Relaxed structures from a DFT study of these cases:
- N on O's site with added F near the interface of amorphous Al2O3 on amorphous InGaZnO4
- N on O's site near the interface of amorphous Al2O3 on amorphous InGaZnO4

They can include metastable forms and reference structures, such as a clean host or a free molecule. Learned potentials proposed many of the starting structures, and made any amorphous part.

A periodic cell (Al52FGa20In20NO157Zn20, charge -1, net moment 1 μB), relaxed in r2SCAN:
271
Lattice="11 0 0 0 11 0 0 0 25.6374" pbc="T T T"
O 7.558 9.533 0.195
O 0.286 9.967 0.213
Ga 8.274 3.767 0.294
In 2.534 3.991 0.465
O 5.68 7.225 0.619
Zn 7 0.326 0.741
Zn 3.552 0.622 0.69
Ga 5.666 5.324 0.998
O 8.934 5.38 0.98
In 3.533 7.538 1.049
In 9.403 9.153 1.02
In 10.924 6.194 1.136
O 1.369 7.771 1.121
O 5.867 3.283 1.156
O 3.82 5.412 1.273
O 3.31 9.885 1.549
O 3.123 2.296 1.643
O 9.069 2.709 1.608
O 0.384 1.012 1.727
Zn 10.983 2.945 1.676
Zn 1.439 9.686 1.867
O 0.902 4.565 2.143
O 5.84 0.449 2.354
O 8.734 10.699 2.382
O 9.643 7.595 2.472
Ga 5.75 2.261 2.623
O 6.342 5.582 2.773
Zn 8.418 5.876 2.822
O 4.153 7.729 3.032
Ga 10.324 0.332 3.058
Ga 2.816 2.129 3.436
Zn 8.892 2.904 3.523
O 0.353 9.775 3.518
In 4.176 9.944 3.459
O 1.003 6.755 3.784
O 7.113 2.299 3.915
Zn 4.834 4.809 3.877
O 4.55 2.794 3.966
Ga 1.198 4.891 3.997
In 6.006 7.409 4.014
Ga 10.681 8.023 3.971
In 7.287 0.025 4.097
O 2.846 0.45 4.091
O 9.355 4.657 4.106
O 1.415 2.991 4.181
O 5.987 9.438 4.25
Zn 2.837 7.161 4.358
O 10.013 1.443 4.489
O 3.073 5.187 4.58
O 7.866 6.996 4.803
O 2.894 8.975 5.067
Zn 1.596 10.387 5.111
O 8.622 10.024 5.371
Ga 5.89 2.624 5.526
O 6.071 4.557 5.452
Zn 0.272 2.766 5.723
In 8.149 5.094 5.72
O 6.276 0.843 5.844
O 4.898 7.116 5.804
O 10.472 8.031 5.77
O 0.734 4.813 5.934
In 9.794 0.327 6.415
In 2.758 4.262 6.533
In 8.507 8.204 6.497
F 7.672 3.192 6.704
Zn 0.135 6.464 6.697
O 0.701 10.557 6.776
O 4.484 2.865 6.896
In 3.837 8.52 6.857
Zn 5.433 5.804 7.03
O 10.066 2.294 7.18
O 1.772 2.488 7.156
O 9.149 6.12 7.277
O 1.728 7.596 7.482
O 4.128 10.541 7.478
Zn 3.256 1.315 7.56
In 6.32 10.809 7.644
O 6.903 8.72 7.719
O 3.683 5.377 7.953
Ga 0.839 9.158 7.996
O 8.445 0.171 8.079
In 8.34 2.26 8.534
Ga 5.339 3.471 8.468
O 6.29 1.857 8.649
N 6.46 5.077 8.561
O 10.115 8.869 8.667
In 0.367 2.85 8.802
O 4.262 8.232 8.944
Zn 8.438 5.365 8.975
Zn 2.714 6.788 8.998
O 1.946 9.676 9.39
Ga 3.823 10.102 9.403
O 3.344 1.054 9.545
O 9.42 3.72 9.547
O 5.887 5.864 9.708
In 6.338 8.096 9.659
O 10.885 1.054 9.78
O 5.706 10.307 9.839
O 1.837 3.707 9.921
In 9.372 10.664 9.939
Ga 10.036 7.667 10.138
O 4.713 3.37 10.193
O 0.397 6.506 10.181
O 8.273 6.976 10.203
Zn 1.546 0.28 10.319
Zn 6.134 1.192 10.506
O 8.126 1.283 10.614
Ga 3.084 2.584 10.839
O 3.202 6.415 10.824
Ga 4.556 5.061 10.909
O 9.848 9.167 11.305
In 1.345 5.154 11.47
In 9.199 2.724 11.667
O 2.148 1.318 11.809
O 3.41 9.404 11.848
Zn 7.502 6.17 11.935
Ga 4.187 7.549 12.01
O 5.891 8.46 11.952
O 10.925 3.695 12.137
O 3.228 4.099 12.142
O 5.251 1.224 12.211
O 5.409 5.966 12.313
O 8.087 4.407 12.362
Zn 5.078 10.322 12.358
O 10.146 1.116 12.878
Ga 9.805 8.794 13.092
Ga 0.964 1.268 13.151
O 8.288 7.637 13.217
Ga 2.294 9.148 13.345
O 0.591 8.205 13.375
O 3.226 7.392 13.549
Zn 4.256 4.754 13.624
O 0.912 5.455 13.642
Ga 5.951 1.979 13.697
Ga 6.684 8.367 13.743
O 7.802 2.146 13.859
Al 0.026 3.972 13.876
O 5.866 3.767 14.044
O 1.478 10.719 14.002
Al 7.75 4.011 14.054
O 6.29 10.146 14.057
O 1.055 2.635 14.347
Al 0.768 6.897 14.563
O 9.496 9.839 14.556
In 9.308 0.969 14.818
O 9.507 3.932 14.816
O 7.449 5.528 15.036
O 3.155 9.257 15.136
O 5.764 7.591 15.242
O 5.316 1.399 15.388
O 4.13 5.699 15.374
Al 3.658 7.526 15.356
O 10.261 7.143 15.46
Al 1.964 10.413 15.727
Al 6.199 10.886 15.661
O 3.094 3.413 15.836
O 1.989 6.78 15.79
Al 5.838 5.696 15.859
Al 8.717 6.402 15.951
Al 9.887 8.873 15.987
Al 1.401 2.535 16.115
Al 2.471 5.06 16.15
O 7.841 0.239 16.241
O 2.236 1.006 16.325
O 10.536 1.88 16.401
Al 4.611 2.733 16.419
O 0.716 4.268 16.396
O 8.271 8.137 16.367
O 0.463 9.617 16.412
Al 9.85 3.575 16.661
O 5.746 4.083 16.786
O 5.565 9.718 16.8
Al 6.582 8.198 16.936
O 8.077 2.78 17.19
O 8.925 5.129 17.184
O 3.966 7.667 17.301
O 6.616 6.38 17.398
Al 7.293 4.293 17.615
O 2.724 10.15 17.695
Al 7.907 1.133 17.77
Al 4.207 9.311 17.842
O 4.288 1.915 17.937
O 2.608 5.22 17.909
O 1.535 2.547 18.113
Al 0.969 9.563 18.136
Al 2.625 1.043 18.171
Al 2.76 6.89 18.364
O 10.275 3.479 18.52
Al 1.128 4.325 18.512
O 6.488 0.532 18.644
O 1.383 7.931 18.595
O 10.204 9.079 18.641
Al 10.89 1.796 18.719
O 6.805 8.511 18.712
O 9.333 0.806 18.756
O 0.092 5.747 18.847
O 0.869 0.202 18.858
Al 7.213 6.782 19.143
Al 9.456 5.026 19.229
O 7.476 4.704 19.328
Al 10.686 7.419 19.299
O 8.938 6.807 19.371
Al 5.11 1.492 19.48
O 4.574 9.337 19.622
Al 9.48 10.306 19.684
Al 6.395 9.965 19.791
O 3.339 0.856 19.904
O 3.476 6.77 19.976
O 1.838 4.284 20.31
O 5.957 6.383 20.334
O 5.977 2.791 20.446
O 0.436 1.915 20.493
O 7.99 10.211 20.532
Al 0.979 0.202 20.748
Al 6.149 4.615 20.762
Al 4.867 7.761 20.755
O 2.045 9.748 20.835
O 5.571 0.337 20.884
O 9.788 4.695 20.957
Al 2.943 5.475 21.037
O 0.107 7.456 21.02
Al 3.754 10.426 20.977
O 10.436 10.399 21.114
Al 1.303 3.044 21.455
O 6.229 8.767 21.454
O 4.375 4.571 21.604
Al 6.59 1.655 21.813
Al 0.079 5.775 21.835
Al 1.657 8.179 21.774
O 3.637 8.34 21.991
O 8.251 2.351 22.23
O 1.862 6.309 22.162
Al 7.588 9.636 22.152
O 7.18 4.872 22.273
Al 8.851 4.201 22.38
O 2.694 2.475 22.467
O 1.02 0.458 22.556
O 0.486 4.021 22.646
O 3.871 10.963 22.774
Al 4.141 3.385 22.899
Al 10.608 10.263 22.894
O 6.986 0.124 23.018
O 9.058 9.101 23
O 5.603 2.408 23.116
O 9.787 5.952 23.096
Al 2.479 0.895 23.312
O 0.761 8.869 23.267
O 5.014 6.481 23.527
Al 4.144 7.955 23.619
Al 6.565 5.795 23.666
Al 9.274 7.479 23.757
Al 5.35 10.872 23.767
Al 8.697 1.747 23.855
O 9.997 0.571 24.182
O 9.308 3.559 24.165
O 7.565 7.196 24.169
O 5.357 9.158 24.237
Al 0.08 3.993 24.326
O 4.046 3.507 24.663
O 2.819 8.076 24.741
O 2.152 0.628 24.977
Al 5.704 2.678 25.011
O 6.66 4.628 25.033
Al 1.037 8.437 25.009
O 5.2 0.858 25.24
O 7.505 1.998 25.168
O 0.982 5.221 25.178
O 10.258 7.713 25.212
Al 6.556 8.264 25.188
O 0.569 2.645 25.354
Al 0.442 0.805 25.506

A periodic cell (Al52FGa20In20NO157Zn20, charge -1, net moment 1 μB), relaxed in r2SCAN:
271
Lattice="11 0 0 0 11 0 0 0 25.6374" pbc="T T T"
O 7.57 9.532 0.195
O 0.295 9.966 0.222
Ga 8.282 3.774 0.29
In 2.546 3.991 0.466
O 5.682 7.23 0.62
Zn 6.998 0.324 0.717
Zn 3.564 0.607 0.692
Ga 5.677 5.329 1
O 8.946 5.386 0.98
In 9.411 9.149 1.029
O 5.877 3.288 1.147
In 10.933 6.194 1.148
In 3.542 7.54 1.063
O 1.375 7.768 1.129
O 3.832 5.41 1.281
O 3.115 2.284 1.628
O 9.076 2.717 1.604
O 3.322 9.874 1.565
O 0.394 1.015 1.731
Zn 10.99 2.946 1.669
Zn 1.448 9.681 1.873
O 0.91 4.559 2.152
O 5.855 0.438 2.333
O 8.758 10.695 2.388
O 9.642 7.597 2.493
Ga 5.777 2.248 2.602
O 6.359 5.592 2.775
Zn 8.422 5.877 2.822
Ga 10.342 0.336 3.066
O 4.15 7.716 3.058
Ga 2.836 2.12 3.425
Zn 8.897 2.916 3.521
O 0.364 9.773 3.525
In 4.185 9.923 3.485
O 0.994 6.753 3.796
O 7.131 2.278 3.898
O 4.569 2.789 3.924
Zn 4.844 4.792 3.868
Ga 1.22 4.888 3.999
Ga 10.679 8.028 3.994
O 2.865 0.441 4.09
O 9.357 4.668 4.11
In 5.998 7.382 4.063
In 7.308 10.996 4.076
O 1.458 2.99 4.205
O 6.016 9.41 4.202
Zn 2.824 7.167 4.372
O 10.028 1.463 4.485
O 3.089 5.197 4.576
O 7.864 7.005 4.862
O 2.893 8.963 5.119
Zn 1.604 10.389 5.104
O 6.08 4.539 5.437
O 8.653 10.014 5.373
Ga 5.902 2.585 5.503
Zn 0.281 2.768 5.73
In 8.159 5.092 5.736
O 6.297 0.795 5.809
O 10.505 8.046 5.805
O 0.77 4.81 5.937
O 4.889 7.113 5.865
In 9.744 0.387 6.414
In 2.788 4.211 6.504
In 8.527 8.217 6.543
F 7.689 3.142 6.615
Zn 0.151 6.446 6.702
O 0.674 10.618 6.748
O 4.457 2.729 6.779
In 3.763 8.44 6.948
Zn 5.51 5.791 7.029
O 10.042 2.337 7.184
O 1.754 2.465 7.164
O 9.189 6.114 7.289
Zn 3.236 1.266 7.505
O 1.699 7.602 7.545
O 4.112 10.494 7.489
In 6.296 10.836 7.649
O 6.907 8.745 7.754
Ga 0.746 9.193 7.9
O 3.905 5.045 7.973
O 8.409 0.235 8.083
Ga 5.175 3.546 8.391
In 8.269 2.342 8.53
O 6.224 1.914 8.59
N 6.528 5.04 8.565
O 10.051 8.884 8.631
In 0.362 2.808 8.805
Zn 8.464 5.372 8.987
O 4.226 8.258 9.039
O 1.892 9.566 9.384
Ga 3.84 10.137 9.419
O 3.276 1.02 9.521
Zn 2.263 7.424 9.478
O 9.448 3.726 9.56
O 10.894 0.994 9.75
O 5.927 5.854 9.696
In 6.323 8.098 9.669
O 1.803 3.702 9.935
O 5.704 10.364 9.883
In 9.294 10.723 9.949
Ga 10.006 7.733 10.141
O 4.706 3.337 10.197
O 8.298 6.975 10.217
Zn 1.53 0.213 10.332
O 0.487 6.702 10.287
Zn 6.061 1.336 10.468
O 8.077 1.363 10.602
Ga 3.06 2.586 10.839
Ga 4.535 5.076 10.832
O 3.189 6.439 10.85
O 9.83 9.227 11.3
In 1.36 5.15 11.487
In 9.186 2.76 11.673
O 2.128 1.306 11.793
O 3.416 9.404 11.827
Zn 7.485 6.183 11.937
Ga 4.215 7.538 12.036
O 5.908 8.457 11.96
O 10.907 3.742 12.149
O 3.22 4.108 12.129
O 5.238 1.243 12.21
O 5.397 5.953 12.274
Zn 5.13 10.333 12.273
O 8.077 4.43 12.372
O 10.138 1.139 12.866
Ga 0.957 1.277 13.149
Ga 9.815 8.818 13.088
O 8.301 7.657 13.215
Ga 2.316 9.172 13.345
O 0.6 8.227 13.366
Zn 4.267 4.764 13.598
O 3.235 7.417 13.56
Ga 5.946 1.989 13.694
O 0.932 5.471 13.655
Ga 6.706 8.396 13.757
O 7.798 2.163 13.859
Al 0.028 3.996 13.892
O 6.305 10.171 14.047
O 1.482 10.733 14
O 5.863 3.778 14.052
Al 7.745 4.025 14.06
O 1.055 2.648 14.338
Al 0.779 6.923 14.561
O 9.505 9.859 14.554
In 9.304 0.988 14.814
O 9.503 3.95 14.82
O 7.448 5.546 15.036
O 3.163 9.278 15.14
O 5.77 7.609 15.243
O 5.318 1.412 15.388
O 4.133 5.714 15.362
Al 3.665 7.544 15.362
O 10.267 7.161 15.455
Al 1.966 10.429 15.727
Al 6.203 10.9 15.656
O 3.095 3.427 15.833
O 1.994 6.802 15.795
Al 5.837 5.711 15.859
Al 8.725 6.415 15.946
Al 9.892 8.89 15.984
Al 1.403 2.549 16.11
Al 2.474 5.076 16.14
O 7.844 0.254 16.24
O 2.237 1.021 16.325
O 10.537 1.896 16.394
Al 4.614 2.749 16.415
O 0.716 4.282 16.384
O 8.276 8.151 16.363
O 0.467 9.631 16.412
Al 9.85 3.589 16.662
O 5.748 4.1 16.788
O 5.571 9.733 16.798
Al 6.588 8.212 16.937
O 8.08 2.796 17.192
O 8.929 5.146 17.184
O 3.973 7.682 17.302
O 6.619 6.395 17.399
Al 7.296 4.311 17.615
O 2.729 10.166 17.696
Al 7.912 1.148 17.769
Al 4.213 9.328 17.841
O 4.292 1.932 17.934
O 2.609 5.233 17.903
O 1.536 2.561 18.111
Al 0.974 9.577 18.136
Al 2.63 1.059 18.169
Al 2.764 6.902 18.36
O 10.279 3.493 18.518
Al 1.134 4.339 18.512
O 6.493 0.545 18.644
O 1.389 7.945 18.596
O 10.209 9.092 18.641
Al 10.895 1.81 18.722
O 6.812 8.525 18.712
O 9.337 0.821 18.756
O 0.098 5.76 18.846
O 0.873 0.215 18.859
Al 7.218 6.796 19.144
Al 9.46 5.04 19.23
O 7.481 4.719 19.328
Al 10.692 7.432 19.3
O 8.944 6.821 19.375
Al 5.116 1.507 19.476
O 4.579 9.35 19.622
Al 9.486 10.319 19.684
Al 6.4 9.979 19.791
O 3.344 0.873 19.902
O 3.481 6.78 19.973
O 1.844 4.294 20.309
O 5.963 6.396 20.336
O 5.986 2.803 20.444
O 0.441 1.927 20.495
O 7.996 10.223 20.532
Al 0.984 0.212 20.749
Al 6.156 4.627 20.761
Al 4.87 7.773 20.756
O 2.054 9.76 20.838
O 5.576 0.351 20.882
O 9.796 4.706 20.957
Al 2.949 5.486 21.035
O 0.116 7.467 21.021
Al 3.76 10.445 20.971
O 10.442 10.407 21.115
Al 1.311 3.054 21.455
O 6.232 8.78 21.454
O 4.38 4.581 21.601
Al 6.597 1.666 21.81
Al 0.085 5.785 21.835
Al 1.667 8.188 21.776
O 3.64 8.339 21.997
O 8.26 2.357 22.229
O 1.868 6.315 22.163
Al 7.596 9.643 22.151
O 7.188 4.879 22.272
Al 8.86 4.209 22.38
O 2.7 2.483 22.469
O 1.025 0.467 22.557
O 0.492 4.029 22.647
O 3.876 10.97 22.77
Al 4.147 3.394 22.896
Al 10.616 10.268 22.895
O 6.991 0.13 23.016
O 9.066 9.106 23
O 5.611 2.42 23.111
O 9.793 5.96 23.097
Al 2.485 0.901 23.314
O 0.769 8.875 23.272
O 5.022 6.483 23.531
Al 4.147 7.955 23.625
Al 6.574 5.802 23.665
Al 9.281 7.485 23.761
Al 5.354 10.873 23.76
Al 8.707 1.751 23.853
O 10.004 0.571 24.184
O 9.317 3.564 24.165
O 7.572 7.203 24.17
O 5.361 9.162 24.239
Al 0.09 3.994 24.327
O 4.055 3.516 24.66
O 2.826 8.076 24.751
O 2.161 0.621 24.977
Al 5.711 2.682 25.005
O 6.673 4.637 25.033
Al 1.045 8.438 25.014
O 5.204 0.862 25.231
O 7.512 2.001 25.162
O 0.99 5.219 25.187
O 10.266 7.715 25.218
Al 6.561 8.268 25.19
O 0.577 2.642 25.35
Al 0.452 0.803 25.509

A periodic cell (Al52FGa20In20NO157Zn20, charge +3, net moment 1 μB), relaxed in r2SCAN:
271
Lattice="11 0 0 0 11 0 0 0 25.6374" pbc="T T T"
Ga 8.303 3.665 0.215
O 7.554 9.453 0.272
O 0.261 9.898 0.255
In 2.562 3.9 0.492
Zn 6.847 0.21 0.634
O 5.655 7.17 0.609
Zn 3.556 0.506 0.659
Ga 5.746 5.282 0.93
O 8.989 5.283 0.879
O 5.883 3.203 1.133
In 10.954 6.107 1.056
In 3.547 7.5 1.111
O 1.387 7.69 1.139
In 9.405 9.064 1.067
O 3.903 5.28 1.467
O 3.098 2.167 1.641
O 9.066 2.627 1.554
Zn 10.97 2.862 1.643
O 0.411 0.937 1.746
O 3.317 9.855 1.673
Zn 1.454 9.622 1.834
O 0.897 4.471 2.168
O 5.746 0.27 2.299
Ga 5.813 2.079 2.527
O 9.695 7.442 2.467
O 6.431 5.539 2.732
Zn 8.472 5.692 2.694
O 8.845 10.428 2.667
Ga 10.421 0.259 3.124
O 4.303 7.736 3.058
Ga 2.88 2.002 3.427
Zn 4.608 4.738 3.367
Zn 8.882 2.842 3.454
O 0.468 9.674 3.539
In 4.358 9.919 3.497
O 7.153 2.076 3.808
O 4.63 2.759 3.834
O 1.194 6.711 3.85
In 6.175 7.341 3.946
Ga 10.783 7.88 3.904
Ga 1.218 4.829 3.98
O 9.378 4.601 4.05
O 1.604 2.919 4.318
O 3.02 0.429 4.404
O 9.994 1.467 4.407
In 7.634 10.96 4.408
Zn 3.053 7.101 4.534
O 3.131 5.103 4.563
O 6.114 9.425 4.574
O 7.931 7.018 4.976
Zn 1.641 9.946 5.073
O 3.22 8.894 5.26
Ga 5.926 2.547 5.364
O 6.359 4.338 5.476
O 4.99 6.862 5.639
Zn 0.127 2.461 5.672
In 8.343 5.108 5.736
O 10.597 7.979 5.696
O 0.662 4.649 5.877
O 6.769 1.055 6.033
O 8.836 10.161 5.962
In 2.661 3.902 6.256
Zn 3.109 0.888 6.399
O 4.37 2.511 6.542
Zn 0.281 6.394 6.571
In 8.668 8.186 6.599
Zn 5.274 5.34 6.684
In 4.836 8.616 6.674
O 1.099 10.348 6.851
O 1.712 2.179 7.014
O 10.069 2.002 7.338
O 9.335 6.188 7.35
O 4.397 10.625 7.25
F 7.978 3.911 7.411
In 10.137 10.885 7.419
O 1.747 7.144 7.636
O 6.853 8.874 7.625
In 6.589 10.985 7.748
O 3.866 4.7 7.875
Ga 1.242 8.86 7.973
Ga 4.555 2.882 8.428
N 6.522 5.937 8.364
O 10.389 8.832 8.481
O 6.234 2.013 8.65
In 8.355 2.312 8.616
O 4.673 7.652 8.64
O 8.477 0.124 8.765
In 0.61 2.453 8.829
Zn 3.139 6.444 8.77
Zn 9.77 5.354 9.005
Ga 3.856 10.688 9.022
O 2.408 9.587 9.235
O 3.44 1.496 9.264
O 6.637 5.214 9.256
O 0.153 0.549 9.629
O 9.752 3.556 9.618
In 6.276 8.439 9.741
O 5.561 10.486 9.767
O 1.773 3.74 9.94
Ga 9.846 7.994 10.057
O 8.059 7.493 10.199
O 4.679 3.453 10.276
O 10.74 6.403 10.318
Zn 6.023 1.524 10.566
Zn 1.661 10.657 10.646
In 9.416 0.21 10.752
O 7.969 1.743 10.784
O 3.009 6.347 10.756
Ga 2.994 2.626 10.892
Ga 4.373 4.992 11.207
O 9.986 9.332 11.365
In 1.18 5.236 11.465
O 5.516 6.321 11.558
O 2.064 1.251 11.656
In 9.151 3.137 11.735
Zn 7.544 6.462 11.834
Ga 4.051 7.658 11.843
O 3.083 9.527 11.821
O 5.647 8.753 11.986
O 5.075 1.346 12.219
O 10.975 3.711 12.281
O 3.12 4.073 12.271
O 8.05 4.736 12.376
Zn 4.776 10.482 12.41
O 10.067 1.101 12.647
Ga 0.905 1.281 13.059
Ga 9.749 8.845 13.147
O 8.136 7.877 13.158
O 0.503 8.219 13.388
Ga 2.18 9.134 13.407
O 3.259 7.454 13.462
O 0.887 5.56 13.604
Ga 5.915 2.072 13.674
Ga 6.524 8.57 13.735
O 7.759 2.298 13.768
O 5.766 3.906 13.816
Al 7.675 4.184 14.02
Zn 3.855 4.276 14.012
O 1.383 10.764 13.978
Al 0.089 4.058 14.078
O 6.158 10.341 14.063
O 1.065 2.585 14.274
Al 0.643 6.942 14.604
O 9.46 9.962 14.56
In 9.205 1.067 14.763
O 9.418 3.974 14.767
O 7.37 5.649 15.012
O 3.078 9.301 15.106
O 5.668 7.693 15.214
Al 3.617 7.576 15.312
O 5.285 1.548 15.378
O 4.051 5.761 15.366
O 10.139 7.239 15.466
Al 6.112 0.003 15.698
O 3.089 3.493 15.732
Al 1.907 10.477 15.717
Al 5.762 5.803 15.828
O 1.925 6.867 15.757
O 0.657 4.315 16.024
Al 8.59 6.521 16.009
Al 9.809 8.991 16.028
Al 1.314 2.539 16.063
Al 2.363 5.148 16.131
O 7.773 0.342 16.213
O 2.232 1.071 16.297
O 10.466 1.943 16.291
O 8.177 8.277 16.353
O 0.416 9.687 16.396
Al 4.576 2.807 16.462
Al 9.733 3.612 16.62
O 5.708 4.165 16.719
O 5.479 9.801 16.8
Al 6.502 8.293 16.941
O 8.022 2.844 17.177
O 8.878 5.185 17.151
O 3.917 7.702 17.29
O 6.604 6.456 17.353
Al 7.24 4.369 17.591
O 2.673 10.202 17.663
Al 7.859 1.197 17.77
O 2.482 5.243 17.874
Al 4.139 9.345 17.853
O 4.226 2.007 17.953
O 1.47 2.628 18.025
Al 0.93 9.605 18.116
Al 2.575 1.093 18.157
Al 2.711 6.916 18.36
O 10.255 3.532 18.453
O 6.434 0.588 18.624
O 1.342 7.971 18.579
O 10.16 9.122 18.598
O 9.299 0.856 18.73
Al 10.845 1.844 18.732
Al 1.113 4.343 18.669
O 6.734 8.557 18.709
O 0.84 0.259 18.828
O 0.069 5.77 18.869
Al 7.174 6.837 19.142
Al 9.41 5.071 19.215
O 7.436 4.762 19.299
O 8.907 6.856 19.336
Al 10.657 7.46 19.298
Al 5.071 1.548 19.481
O 4.516 9.373 19.626
Al 9.443 10.344 19.66
Al 6.346 10.008 19.794
O 3.291 0.908 19.886
O 3.441 6.766 19.957
O 1.866 4.263 20.342
O 5.929 6.418 20.338
O 5.958 2.831 20.433
O 0.427 1.956 20.468
O 7.956 10.238 20.506
Al 0.954 0.223 20.73
Al 6.132 4.646 20.762
Al 4.824 7.788 20.75
O 2.027 9.767 20.827
O 5.534 0.381 20.872
O 9.767 4.704 20.928
Al 3.716 10.481 20.944
O 0.081 7.48 21.019
Al 2.938 5.497 21.069
O 10.412 10.416 21.087
O 6.182 8.811 21.447
Al 1.309 3.021 21.491
O 4.365 4.593 21.63
Al 6.576 1.683 21.787
Al 0.045 5.783 21.826
Al 1.645 8.182 21.77
O 3.594 8.277 22.013
Al 7.587 9.629 22.124
O 8.246 2.33 22.199
O 1.816 6.3 22.165
O 7.186 4.859 22.256
Al 8.86 4.171 22.364
O 0.992 0.491 22.532
O 2.689 2.47 22.515
O 0.446 4.001 22.631
O 3.845 10.938 22.745
Al 4.133 3.397 22.916
Al 10.598 10.245 22.869
O 6.994 0.119 23.003
O 9.051 9.074 22.975
O 5.589 2.406 23.106
O 9.767 5.924 23.094
Al 2.459 0.862 23.314
O 0.773 8.88 23.275
Al 6.579 5.773 23.647
O 5.021 6.455 23.58
Al 4.133 7.922 23.636
Al 9.27 7.457 23.747
Al 5.338 10.835 23.699
Al 8.67 1.658 23.807
O 9.322 3.484 24.145
O 9.988 0.506 24.181
O 7.569 7.169 24.181
O 5.357 9.139 24.24
Al 0.098 3.907 24.316
O 4.062 3.508 24.692
O 2.834 8.049 24.796
O 2.136 0.512 24.971
Al 5.709 2.635 24.983
O 6.681 4.586 25.012
Al 1.042 8.403 25.004
O 7.487 1.928 25.13
O 5.174 0.81 25.191
O 1.048 5.114 25.176
O 10.274 7.664 25.205
Al 6.544 8.221 25.179
O 0.588 2.563 25.353
Al 0.43 0.728 25.503
